Relaxed surfaces of GeCa26S27 (Fm-3m)

Miller indices refer to the conventional cell with roughly a = 17.1 Å. A slab's termination, or an adsorbate's site, needn't be the most stable one. Unless it was free, the lattice is the bulk crystal's, which may come from another functional.

A (100) slab (52 Ca, 2 Ge and 54 S atoms), relaxed in r2SCAN with the first 36 atoms held:
108
Lattice="12.0672 0 0 0 12.0672 0 0 0 29.2782" pbc="T T F"
Ca 0 0 13.198
Ca 4.023 0 13.198
Ca 8.044 0 13.198
S 2.011 2.011 13.199
S 6.034 2.012 13.199
S 10.056 2.011 13.199
Ca 0 4.023 13.198
Ca 4.028 4.028 13.207
Ca 8.039 4.028 13.207
S 2.012 6.034 13.199
S 6.034 6.034 13.235
S 10.055 6.034 13.199
Ca 0 8.044 13.198
Ca 4.028 8.039 13.207
Ca 8.039 8.039 13.207
S 2.011 10.056 13.199
S 6.034 10.055 13.199
S 10.056 10.056 13.199
S 0 0 16.043
S 4.022 0 16.043
S 8.045 0 16.043
Ca 2.012 2.012 16.043
Ca 6.034 2.023 16.043
Ca 10.055 2.012 16.043
S 0 4.022 16.043
S 4.048 4.048 16.043
S 8.019 4.048 16.043
Ca 2.023 6.034 16.043
Ge 6.034 6.034 16.043
Ca 10.044 6.034 16.043
S 0 8.045 16.043
S 4.048 8.019 16.043
S 8.019 8.019 16.043
Ca 6.034 10.044 16.043
Ca 2.012 10.055 16.043
Ca 10.055 10.055 16.043
S 2.007 2.007 7.531
S 6.034 2.011 7.482
S 10.061 2.007 7.531
S 2.011 6.034 7.482
S 6.034 6.034 7.488
S 10.056 6.034 7.482
S 2.007 10.061 7.531
S 6.034 10.056 7.482
S 10.061 10.061 7.531
Ca 4.002 0 7.573
Ca 8.066 0 7.573
Ca 0 4.002 7.573
Ca 4.025 4.025 7.583
Ca 8.043 4.025 7.583
Ca 4.025 8.043 7.583
Ca 8.043 8.043 7.583
Ca 0 8.066 7.573
Ge 0 0 7.71
S 0 0 10.209
Ca 2.029 2.029 10.325
Ca 6.034 2.009 10.333
Ca 10.039 2.029 10.325
Ca 2.009 6.034 10.333
Ca 6.034 6.034 10.34
Ca 10.058 6.034 10.333
Ca 2.029 10.039 10.325
Ca 10.039 10.039 10.325
Ca 6.034 10.058 10.333
S 4.019 0 10.367
S 8.048 0 10.367
S 0 4.019 10.367
S 4.03 4.03 10.37
S 8.037 4.03 10.37
S 0 8.048 10.367
S 4.03 8.037 10.37
S 8.037 8.037 10.37
S 6.034 6.034 18.848
Ca 0 0 18.907
Ca 4.024 0 18.904
Ca 8.044 0 18.904
S 2.013 2.013 18.877
S 6.034 2.012 18.881
S 10.054 2.013 18.877
Ca 0 4.024 18.904
Ca 4.03 4.03 18.895
Ca 8.038 4.03 18.895
S 2.012 6.034 18.881
S 10.056 6.034 18.881
Ca 0 8.044 18.904
Ca 4.03 8.038 18.895
Ca 8.038 8.038 18.895
S 2.013 10.054 18.877
S 6.034 10.056 18.881
S 10.054 10.054 18.877
Ca 2.013 2.013 21.662
Ca 6.034 2.012 21.664
Ca 10.055 2.013 21.662
Ca 2.012 6.034 21.664
Ca 6.034 6.034 21.658
Ca 10.055 6.034 21.664
Ca 2.013 10.055 21.662
Ca 6.034 10.055 21.664
Ca 10.055 10.055 21.662
S 0 0 21.76
S 4.022 0 21.763
S 8.045 0 21.763
S 0 4.022 21.763
S 4.024 4.024 21.758
S 8.043 4.024 21.758
S 0 8.045 21.763
S 4.024 8.043 21.758
S 8.043 8.043 21.758

A (100) slab (52 Ca, 2 Ge and 54 S atoms), relaxed in r2SCAN:
108
Lattice="12.0672 0 0 0 12.0672 0 0 0 29.2434" pbc="T T F"
S 2.009 2.009 7.472
S 6.034 2.019 7.465
S 10.058 2.009 7.472
S 2.019 6.034 7.465
S 10.048 6.034 7.465
S 6.034 10.048 7.465
S 2.009 10.058 7.472
S 10.058 10.058 7.472
Ca 0 0 7.572
Ca 4.024 0 7.575
Ca 8.043 0 7.575
Ca 0 4.024 7.575
Ca 4.003 4.003 7.597
Ca 8.064 4.003 7.597
S 6.034 6.034 7.615
Ca 0 8.043 7.575
Ca 4.003 8.064 7.597
Ca 8.064 8.064 7.597
Ge 6.034 6.034 10.18
S 0 0 10.346
Ca 2.012 2.012 10.338
Ca 6.034 2.024 10.338
Ca 10.056 2.012 10.338
S 4.046 4.046 10.345
S 8.021 4.046 10.345
Ca 2.024 6.034 10.338
Ca 10.043 6.034 10.338
S 4.046 8.021 10.345
S 8.021 8.021 10.345
Ca 6.034 10.043 10.338
Ca 2.012 10.056 10.338
Ca 10.056 10.056 10.338
S 4.025 0 10.352
S 8.042 0 10.352
S 0 4.025 10.352
S 0 8.042 10.352
Ca 0 0 13.19
Ca 4.021 0 13.204
Ca 8.047 0 13.204
S 2.02 2.02 13.181
S 6.034 2.01 13.191
S 10.047 2.02 13.181
Ca 0 4.021 13.204
Ca 4.044 4.044 13.202
Ca 8.023 4.044 13.202
S 2.01 6.034 13.191
S 10.057 6.034 13.191
Ca 0 8.047 13.204
Ca 4.044 8.023 13.202
Ca 8.023 8.023 13.202
S 2.02 10.047 13.181
S 10.047 10.047 13.181
S 6.034 10.057 13.191
S 6.034 6.034 13.261
S 0 0 15.982
Ca 1.99 1.99 16.041
Ca 6.034 2.013 16.04
Ca 10.077 1.99 16.041
Ca 2.013 6.034 16.04
Ca 10.054 6.034 16.04
Ca 1.99 10.077 16.041
Ca 6.034 10.054 16.04
Ca 10.077 10.077 16.041
S 4.023 0 16.053
S 8.044 0 16.053
S 0 4.023 16.053
S 4.013 4.013 16.063
S 8.054 4.013 16.063
Ca 6.034 6.034 16.053
S 0 8.044 16.053
S 4.013 8.054 16.063
S 8.054 8.054 16.063
Ca 4.01 0 18.905
Ca 8.057 0 18.905
S 1.988 1.988 18.898
S 6.034 2.009 18.891
S 10.08 1.988 18.898
Ca 0 4.01 18.905
Ca 4.022 4.022 18.906
Ca 8.045 4.022 18.906
S 2.009 6.034 18.891
S 6.034 6.034 18.897
S 10.058 6.034 18.891
Ca 4.022 8.045 18.906
Ca 8.045 8.045 18.906
Ca 0 8.057 18.905
S 1.988 10.08 18.898
S 6.034 10.058 18.891
S 10.08 10.08 18.898
Ge 0 0 19.063
S 0 0 21.628
Ca 2.03 2.03 21.647
Ca 10.037 2.03 21.647
Ca 2.03 10.037 21.647
Ca 10.037 10.037 21.647
Ca 6.034 2.009 21.669
Ca 2.009 6.034 21.669
Ca 6.034 6.034 21.672
Ca 10.058 6.034 21.669
Ca 6.034 10.058 21.669
S 4.015 0 21.779
S 8.053 0 21.779
S 0 4.015 21.779
S 4.025 4.025 21.771
S 8.043 4.025 21.771
S 4.025 8.043 21.771
S 8.043 8.043 21.771
S 0 8.053 21.779
